Relaxed point defects in SiC (P63mc)

Each is one defect in a periodic cell, named by the atoms that it adds and removes. Nearby atoms may have rearranged, and its site needn't be the most stable one. Unless it was free, the lattice is the bulk crystal's, which may come from another functional.

Nb in place of one Si atom (C48NbSi47, charge -2, atomic moments summing to 1.8 μB), loosely relaxed in r2SCAN:
96
Lattice="0 0 10.0763 9.2329 5.3306 0 0 10.6612 0" pbc="T T T"
Si 1.57 2.699 0.009
Si 3.077 5.333 0.007
Si 6.128 5.335 0.007
Si 1.545 7.943 0.006
Si 7.653 8.027 0.005
Si 3.125 10.673 0.009
Si 6.156 10.661 0.007
Si 7.684 13.302 0.008
C 1.543 2.677 1.899
C 4.615 2.664 1.886
C 0.004 5.333 1.89
C 3.08 5.332 1.896
C 6.147 5.331 1.897
C 1.547 7.991 1.898
C 4.621 7.998 1.89
C 7.694 8.005 1.898
C 3.089 10.659 1.899
C 6.158 10.663 1.896
C 7.69 13.319 1.898
C 0.015 0.008 1.981
Si 0.004 1.76 2.522
Si 3.072 1.775 2.518
Si 1.54 4.446 2.517
Si 4.615 4.442 2.519
Si 7.715 4.454 2.49
Si 3.085 7.105 2.519
Si 6.156 7.103 2.518
Si 1.526 9.785 2.524
Si 4.62 9.772 2.517
Si 7.695 9.781 2.52
Si 6.155 12.438 2.519
Si 9.229 12.442 2.518
C 3.073 1.774 4.415
C 4.607 4.435 4.411
C 7.688 4.439 4.426
C 1.535 4.451 4.411
C 0 7.109 4.415
C 3.087 7.102 4.411
C 6.156 7.107 4.415
C 9.229 7.118 4.439
C 1.546 9.765 4.44
C 4.622 9.766 4.411
C 7.694 9.784 4.412
C 6.144 12.434 4.411
Si 1.536 2.675 5.037
Si 4.611 2.662 5.042
Si 0.001 5.336 5.046
Si 3.078 5.329 5.039
Si 6.151 5.323 5.031
Si 1.55 7.99 5.039
Si 4.621 7.994 5.046
Si 7.694 8.008 5.038
Si 3.085 10.654 5.038
Si 6.154 10.662 5.039
Si 7.685 13.326 5.031
Si 0.001 0.001 5.071
C 1.542 2.69 6.911
C 4.616 2.665 6.927
C -0.001 5.333 6.932
C 3.079 5.329 6.921
C 6.135 5.324 6.907
C 1.555 7.979 6.912
C 4.618 7.994 6.932
C 7.687 8.018 6.912
C 3.1 10.652 6.912
C 6.155 10.663 6.921
C 7.678 13.312 6.907
C 0.003 0.001 7.003
Si 1.6 0.924 7.557
Si 3.083 3.559 7.566
Si 6.16 3.556 7.559
Si 1.545 6.211 7.565
Si 4.61 6.218 7.57
Si 7.636 6.25 7.557
Si 3.074 8.885 7.562
Si 6.152 8.894 7.566
Si 9.232 8.88 7.562
Si 7.69 11.545 7.57
Si 4.624 11.551 7.566
Si 9.231 14.149 7.557
C 1.794 1.036 9.379
C 6.151 3.552 9.449
C 7.441 6.361 9.374
C 9.229 13.926 9.375
C 3.101 3.589 9.457
C 1.551 6.173 9.455
C 4.575 6.224 9.462
C 3.068 8.884 9.457
C 6.122 8.919 9.456
C 9.227 8.877 9.457
C 7.677 11.513 9.461
C 4.659 11.554 9.456
Nb 0.006 0.003 9.827
Si 4.616 2.666 10.068
Si 4.606 7.996 10.075
Si 9.226 10.654 10.074

Nb in place of one Si atom (C48NbSi47, atomic moments summing to 0.8 μB), loosely relaxed in r2SCAN:
96
Lattice="0 0 10.0763 9.2329 5.3306 0 0 10.6612 0" pbc="T T T"
Si 1.57 2.691 0.003
Si 4.624 2.67 -0.001
Si 3.082 5.326 0.005
Si 6.108 5.344 0.006
Si 1.576 7.938 0.008
Si 7.662 8.057 0.008
Si 3.115 10.675 0.002
Si 6.153 10.667 0.005
Si 7.679 13.278 0.007
C 1.54 2.667 1.89
C 4.617 2.666 1.887
C 0.001 5.332 1.886
C 3.078 5.329 1.89
C 6.148 5.331 1.894
C 1.546 7.992 1.895
C 4.617 7.996 1.886
C 7.695 8.004 1.895
C 3.079 10.661 1.89
C 6.154 10.662 1.891
C 7.69 13.321 1.895
C 9.217 15.982 1.999
Si 0.001 1.778 2.534
Si 3.077 1.776 2.517
Si 1.538 4.445 2.519
Si 4.61 4.44 2.522
Si 7.679 4.435 2.548
Si 0 7.106 2.521
Si 3.082 7.104 2.523
Si 6.154 7.109 2.52
Si 1.541 9.773 2.535
Si 4.618 9.771 2.519
Si 7.693 9.779 2.523
Si 6.149 12.434 2.522
C 3.077 1.776 4.411
C 1.537 4.448 4.409
C 4.611 4.439 4.412
C 7.68 4.435 4.446
C 3.083 7.105 4.412
C 6.156 7.107 4.414
C 9.231 7.113 4.435
C 1.542 9.768 4.436
C 4.62 9.769 4.409
C 7.695 9.78 4.411
C 6.149 12.435 4.412
C 9.231 12.439 4.414
Si 1.541 2.675 5.032
Si 4.614 2.665 5.038
Si 0.001 5.333 5.039
Si 3.078 5.331 5.035
Si 6.144 5.329 5.039
Si 1.546 7.988 5.035
Si 4.619 7.995 5.039
Si 7.692 8.006 5.034
Si 3.087 10.658 5.032
Si 6.155 10.661 5.035
Si 7.686 13.318 5.039
Si 9.229 5.329 5.058
C 1.545 2.684 6.91
C 4.62 2.667 6.926
C 0.002 5.332 6.927
C 3.08 5.331 6.919
C 6.14 5.329 6.919
C 1.553 7.983 6.915
C 4.618 7.998 6.927
C 7.69 8.016 6.914
C 3.097 10.657 6.91
C 6.157 10.664 6.919
C 7.685 13.314 6.92
C 0 0.001 6.991
Si 1.59 0.918 7.532
Si 7.648 6.251 7.536
Si 0.004 8.83 7.537
Si 0.004 3.555 7.554
Si 3.086 3.561 7.556
Si 6.16 3.557 7.556
Si 1.547 6.209 7.559
Si 4.608 6.223 7.56
Si 3.08 8.886 7.554
Si 6.151 8.896 7.558
Si 7.694 11.541 7.56
Si 4.627 11.553 7.556
C 1.704 0.985 9.381
C 7.507 6.354 9.393
C 0.021 8.654 9.395
C 4.645 11.563 9.45
C 0.006 3.55 9.452
C 3.104 3.572 9.45
C 6.172 3.564 9.453
C 1.558 6.179 9.452
C 4.585 6.23 9.454
C 3.077 8.891 9.451
C 6.131 8.921 9.451
C 7.688 11.517 9.454
Nb 9.191 15.964 9.941
Si 0.004 5.324 10.075
Si 4.614 8.003 10.075

Nb in place of one Si atom (C92NbSi91, charge +1), relaxed in r2SCAN:
184
Lattice="1.5388 7.9959 10.0763 10.7717 7.9959 0 -9.2329 10.6612 0" pbc="T T T"
Si -1.563 2.718 0.006
Si 1.562 2.719 0.005
Si -3.081 5.347 0.003
Si -0.001 5.341 0.002
Si 3.081 5.347 0.003
Si 6.145 5.327 0.002
Si -4.609 7.994 0.003
Si -1.538 7.998 0.001
Si 1.534 7.999 0.001
Si 4.6 7.998 0.003
Si 7.636 7.989 0.005
Si -6.096 10.655 0.007
Si -3.061 10.655 0.003
Si 0.003 10.659 0.001
Si 3.078 10.659 0
Si 6.15 10.665 0.002
Si -4.61 13.329 0.004
Si -1.548 13.311 0.003
Si 1.539 13.315 0.001
Si 4.628 13.314 0.004
Si -0.035 15.943 0.007
Si 3.112 15.944 0.007
C 1.541 2.668 1.889
C 0 5.334 1.891
C 3.077 5.334 1.891
C -4.614 7.995 1.89
C -1.537 7.998 1.89
C 1.538 7.998 1.891
C 4.612 7.997 1.89
C 7.688 7.994 1.889
C -6.15 10.659 1.89
C -3.075 10.659 1.889
C 0.002 10.661 1.89
C 3.079 10.661 1.889
C 6.157 10.662 1.889
C 9.23 10.666 1.889
C -4.618 13.325 1.89
C -1.542 13.322 1.889
C 1.539 13.325 1.887
C 4.621 13.323 1.89
C 7.694 13.331 1.89
C -3.082 15.989 1.889
C -0.004 15.985 1.89
C 3.081 15.985 1.89
C 1.538 18.655 1.992
Si 1.539 4.449 2.523
Si -1.541 4.452 2.524
Si -3.075 7.109 2.522
Si 0.001 7.112 2.522
Si 3.074 7.11 2.522
Si 6.145 7.103 2.522
Si -4.606 9.769 2.526
Si -1.536 9.774 2.52
Si 1.54 9.774 2.519
Si 4.617 9.774 2.518
Si 7.689 9.774 2.524
Si 10.771 9.803 2.545
Si -6.151 12.439 2.525
Si -3.079 12.434 2.523
Si -0.001 12.437 2.519
Si 3.08 12.438 2.518
Si 6.158 12.438 2.522
Si -4.62 15.102 2.522
Si -1.548 15.095 2.523
Si 1.538 15.095 2.523
Si 4.625 15.096 2.525
Si -0.029 17.75 2.544
Si 3.105 17.75 2.545
C 1.539 4.442 4.414
C 0.001 7.109 4.42
C 3.075 7.109 4.419
C -4.615 9.772 4.416
C -1.539 9.774 4.413
C 1.539 9.772 4.418
C 4.618 9.774 4.412
C 7.694 9.771 4.416
C -6.156 12.436 4.417
C -3.079 12.436 4.415
C -0.002 12.44 4.411
C 3.078 12.44 4.411
C 6.156 12.438 4.416
C 9.23 12.439 4.414
C -4.617 15.101 4.413
C -1.542 15.101 4.414
C 1.537 15.103 4.415
C 4.617 15.102 4.415
C 7.693 15.104 4.414
C -3.079 17.767 4.412
C -0.008 17.763 4.426
C 3.085 17.763 4.427
C 1.538 20.442 4.427
Si -0.003 5.329 5.031
Si -1.543 7.997 5.03
Si 1.539 7.998 5.042
Si 4.619 7.997 5.029
Si -3.077 10.661 5.039
Si -0.001 10.666 5.028
Si 3.079 10.667 5.028
Si 6.154 10.663 5.039
Si 9.227 10.664 5.044
Si -4.615 13.325 5.04
Si -1.54 13.326 5.038
Si 1.538 13.325 5.036
Si 4.616 13.326 5.038
Si 7.691 13.328 5.039
Si -6.152 15.99 5.031
Si -3.079 15.99 5.037
Si -0.003 15.984 5.044
Si 3.078 15.984 5.045
Si 6.154 15.991 5.039
Si -1.544 18.657 5.043
Si 1.539 18.655 5.039
Si 4.622 18.656 5.046
Si 3.081 21.325 5.045
C -3.078 10.662 6.928
C -0.004 10.674 6.916
C 3.082 10.674 6.916
C 6.157 10.662 6.929
C -4.613 13.324 6.927
C -1.54 13.331 6.926
C 1.538 13.327 6.925
C 4.617 13.331 6.926
C 7.693 13.327 6.927
C 10.763 13.317 6.917
C -6.146 15.982 6.918
C -3.078 15.992 6.925
C -0.001 15.99 6.928
C 3.076 15.99 6.929
C 6.151 15.992 6.926
C 9.22 15.989 6.918
C -4.603 18.655 6.916
C -1.537 18.655 6.927
C 1.539 18.655 6.925
C 4.618 18.656 6.93
C -0.004 21.32 6.928
C 3.079 21.321 6.931
C 1.539 7.996 6.967
Si -0.037 8.906 7.517
Si 3.116 8.906 7.516
Si 1.539 11.554 7.549
Si -7.694 16.837 7.518
Si -1.546 11.559 7.556
Si 4.624 11.56 7.556
Si 7.694 11.551 7.561
Si -3.078 14.217 7.558
Si 0 14.216 7.558
Si 3.076 14.215 7.559
Si 6.154 14.218 7.558
Si 9.229 14.213 7.551
Si -4.612 16.879 7.55
Si -1.538 16.879 7.558
Si 1.538 16.878 7.558
Si 4.613 16.879 7.56
Si 7.682 16.882 7.556
Si -3.066 19.548 7.557
Si 0.002 19.542 7.559
Si 3.078 19.541 7.56
Si 6.155 19.544 7.561
Si 1.535 22.2 7.558
Si 4.622 22.2 7.558
C 3.219 8.966 9.399
C 1.539 11.553 9.448
C 9.23 14.213 9.449
C -4.615 16.88 9.449
C 10.632 16.961 9.401
C 3.077 24.714 9.402
C -1.554 11.575 9.452
C 4.633 11.574 9.452
C -3.079 14.219 9.453
C 0 14.219 9.453
C 3.076 14.218 9.454
C 6.155 14.222 9.453
C -1.539 16.878 9.452
C 1.537 16.881 9.453
C 4.608 16.88 9.453
C 7.667 16.883 9.452
C -3.048 19.547 9.453
C 0.005 19.539 9.452
C 3.08 19.541 9.453
C 6.158 19.542 9.454
C -1.538 22.211 9.454
C 1.527 22.184 9.453
C 4.629 22.184 9.453
Nb 1.54 7.997 10.017
